Relaxed point defects in Ga2O3 (C2/m)

Each is one defect in a periodic cell, named by the atoms that it adds and removes. Nearby atoms may have rearranged, and its site needn't be the most stable one. Unless it was free, the lattice is the bulk crystal's, which may come from another functional.

Cd in place of one Ga atom (CdGa31O48, charge -1), loosely relaxed in r2SCAN:
80
Lattice="7.5162 1.5195 -5.6376 -6.1277 7.5977 -0.0024 4.7393 7.5977 5.6424" pbc="T T T"
O 3.403 6.041 -5.297
Ga 5.316 3.018 -4.6
Ga 5.315 6.041 -4.592
O 7.22 3.05 -4.257
O 1.085 7.582 -4.259
Ga 8.24 4.556 -3.968
Ga 2.102 6.075 -3.978
Ga 2.075 9.114 -3.998
O 4.963 1.507 -3.444
O 4.948 4.505 -3.435
O 4.787 7.334 -3.311
O 2.534 3.046 -2.229
O 2.501 6.071 -2.194
O 8.74 7.576 -2.167
O 2.562 9.107 -2.222
O 2.539 12.169 -2.189
Ga 5.444 4.55 -1.672
Ga -0.709 6.066 -1.665
Ga -0.709 9.134 -1.667
Ga 5.423 7.555 -1.639
Ga 5.425 10.67 -1.647
O 0.293 4.55 -1.381
O 0.269 7.602 -1.359
O 6.411 9.113 -1.448
O 0.322 10.635 -1.382
O 6.442 6.059 -1.325
O 6.439 12.168 -1.346
Ga 2.204 1.521 -1.051
Ga 2.2 4.551 -1.055
Ga 8.334 9.118 -1.064
Ga 2.225 10.635 -1.062
Ga 8.338 6.07 -1.024
Ga 2.19 7.596 -1.047
O 4.106 4.586 -0.37
O -2.06 5.902 -0.426
O 10.232 9.109 -0.352
O -2.063 9.29 -0.434
O 4.1 13.665 -0.351
O 4.089 7.607 -0.338
O 4.101 10.644 -0.335
O -4.259 7.596 0.229
O 2.011 3.074 0.329
O 2.069 6.063 0.336
O 2.07 9.145 0.33
O 8.157 10.611 0.347
O 8.17 7.603 0.35
O 2.042 12.155 0.365
Ga 3.938 6.097 1.032
Ga 3.935 9.124 1.043
Ga -2.207 10.667 1.025
Ga 3.93 15.189 1.041
Cd -2.195 7.595 1.148
Ga 3.922 12.157 1.054
O 5.842 9.111 1.341
O -0.281 4.563 1.408
O 5.841 6.093 1.376
O -0.066 7.595 1.425
O -0.286 10.626 1.381
O 5.825 12.157 1.374
Ga 6.82 10.641 1.65
Ga 0.793 6.041 1.687
Ga 6.849 7.603 1.667
Ga 0.788 9.15 1.68
Ga 0.691 12.158 1.655
O 3.566 4.601 2.189
O 3.556 7.61 2.202
O 3.557 10.637 2.207
O 3.562 13.677 2.198
O -2.732 9.376 2.318
O 1.153 12.144 3.42
O 1.211 15.194 3.42
O 1.218 9.14 3.464
Ga 4.048 7.592 3.976
Ga 4.029 10.639 3.983
Ga -2.095 12.145 3.959
O 5.031 9.123 4.216
O -1.098 13.66 4.226
Ga 0.82 10.646 4.605
Ga 0.816 13.671 4.593
O 2.709 10.605 5.299

Cd in place of one Ga atom (CdGa31O48, charge +1, atomic moments summing to 1.8 μB), loosely relaxed in r2SCAN:
80
Lattice="7.5162 1.5195 -5.6376 -6.1277 7.5977 -0.0024 4.7393 7.5977 5.6424" pbc="T T T"
O 3.412 6.062 -5.301
Ga 5.302 3.014 -4.602
Ga 5.309 6.004 -4.608
O 7.208 3.049 -4.262
O 1.078 7.585 -4.257
Ga 8.218 4.559 -3.983
Ga 2.089 6.075 -3.991
Ga 2.037 9.115 -3.956
O 4.943 1.506 -3.441
O 4.928 4.517 -3.432
O 4.812 7.401 -3.341
O 2.551 3.056 -2.221
O 2.548 6.09 -2.209
O 8.734 7.578 -2.174
O 2.573 9.111 -2.206
O 2.579 12.152 -2.212
Ga 5.44 4.543 -1.67
Ga -0.684 6.067 -1.686
Ga -0.687 9.125 -1.686
Ga 5.438 7.56 -1.607
Ga 5.437 10.656 -1.613
O 6.425 9.11 -1.478
O 0.304 4.553 -1.367
O 6.446 6.053 -1.362
O 0.318 10.632 -1.383
O 6.433 12.168 -1.367
O 0.277 7.597 -1.347
Ga 2.19 1.543 -1.076
Ga 2.211 4.567 -1.049
Ga 8.344 6.067 -1.026
Ga 2.2 7.604 -1.036
Ga 8.34 9.111 -1.049
Ga 2.222 10.636 -1.05
O 4.103 4.587 -0.367
O -2.055 5.941 -0.412
O -2.056 9.26 -0.416
O 4.092 7.605 -0.337
O 10.224 9.11 -0.346
O 4.098 10.634 -0.335
O 4.095 13.663 -0.346
O 2.025 3.059 0.339
O 2.058 6.073 0.341
O -4.209 7.598 0.295
O 8.162 7.598 0.349
O 2.058 9.133 0.342
O 8.153 10.621 0.343
O 2.039 12.148 0.351
Ga 3.941 6.102 1.044
Ga -2.203 10.705 1.018
Ga 3.918 15.188 1.038
Cd -2.184 7.593 1.06
Ga 3.936 9.123 1.058
Ga 3.918 12.154 1.055
O 5.846 9.113 1.348
O -0.301 4.569 1.398
O 5.841 6.091 1.383
O -0.121 7.595 1.401
O -0.299 10.628 1.381
O 5.825 12.156 1.375
Ga 6.824 10.641 1.649
Ga 0.697 12.16 1.646
Ga 0.787 6.031 1.691
Ga 6.85 7.602 1.675
Ga 0.78 9.163 1.686
O 3.558 4.591 2.201
O 3.55 7.607 2.204
O 3.556 10.637 2.211
O 3.549 13.675 2.2
O -2.698 9.299 2.288
O 1.168 12.139 3.42
O 1.197 15.197 3.446
O 1.21 9.125 3.457
Ga 4.026 7.597 3.975
Ga 4.038 10.636 3.981
Ga -2.1 12.157 3.974
O 5.034 9.115 4.247
O -1.1 13.676 4.254
Ga 0.818 10.632 4.601
Ga 0.799 13.652 4.561
O 2.708 10.613 5.291

Cd in place of one Ga atom (CdGa31O48, atomic moments summing to 0.9 μB), loosely relaxed in r2SCAN:
80
Lattice="7.5162 1.5195 -5.6376 -6.1277 7.5977 -0.0024 4.7393 7.5977 5.6424" pbc="T T T"
O 3.414 6.054 -5.292
Ga 5.313 3.018 -4.601
Ga 5.322 6.019 -4.602
O 7.212 3.053 -4.257
O 1.077 7.58 -4.257
Ga 8.228 4.56 -3.977
Ga 2.092 6.073 -3.985
Ga 2.061 9.112 -3.996
O 4.954 1.508 -3.442
O 4.942 4.52 -3.432
O 4.811 7.396 -3.339
O 2.551 3.037 -2.213
O 2.543 6.077 -2.207
O 8.753 7.572 -2.168
O 2.567 9.106 -2.226
O 2.571 12.158 -2.204
Ga 5.45 4.544 -1.671
Ga -0.689 6.065 -1.679
Ga -0.689 9.125 -1.678
Ga 5.441 7.564 -1.624
Ga 5.445 10.655 -1.628
O 6.433 9.109 -1.462
O 0.304 4.55 -1.376
O 6.448 6.058 -1.354
O 0.279 7.595 -1.357
O 0.324 10.63 -1.382
O 6.44 12.167 -1.359
Ga 2.214 4.556 -1.052
Ga 8.35 9.115 -1.061
Ga 2.232 10.631 -1.063
Ga 2.178 1.515 -1.05
Ga 8.346 6.066 -1.027
Ga 2.202 7.598 -1.046
O 4.115 4.573 -0.369
O -2.051 5.929 -0.414
O -2.053 9.26 -0.416
O 4.101 7.603 -0.345
O 10.233 9.11 -0.346
O 4.11 10.639 -0.342
O 4.101 13.659 -0.346
O -4.258 7.594 0.237
O 2.025 3.059 0.34
O 2.078 6.058 0.33
O 8.17 7.599 0.348
O 2.08 9.142 0.325
O 8.161 10.62 0.348
O 2.043 12.15 0.354
Ga 3.946 6.095 1.034
Ga 3.941 9.122 1.046
Ga -2.195 10.686 1.022
Ga 3.925 12.153 1.049
Ga 3.925 15.187 1.039
Cd -2.172 7.592 1.073
O 5.85 9.11 1.34
O -0.284 4.573 1.402
O 5.846 6.087 1.373
O -0.058 7.596 1.421
O -0.282 10.623 1.387
O 5.83 12.149 1.379
Ga 0.807 6.043 1.688
Ga 6.855 7.6 1.671
Ga 0.805 9.15 1.681
Ga 6.833 10.635 1.658
Ga 0.704 12.157 1.655
O 3.562 4.586 2.192
O 3.557 7.605 2.197
O 3.555 10.638 2.202
O 3.556 13.672 2.199
O -2.695 9.31 2.295
O 1.167 12.151 3.428
O 1.21 15.193 3.431
O 1.229 9.141 3.465
Ga 4.037 7.592 3.973
Ga 4.03 10.641 3.974
Ga -2.101 12.147 3.965
O 5.023 9.123 4.217
O -1.106 13.661 4.226
Ga 0.823 10.644 4.605
Ga 0.793 13.672 4.59
O 2.714 10.617 5.296
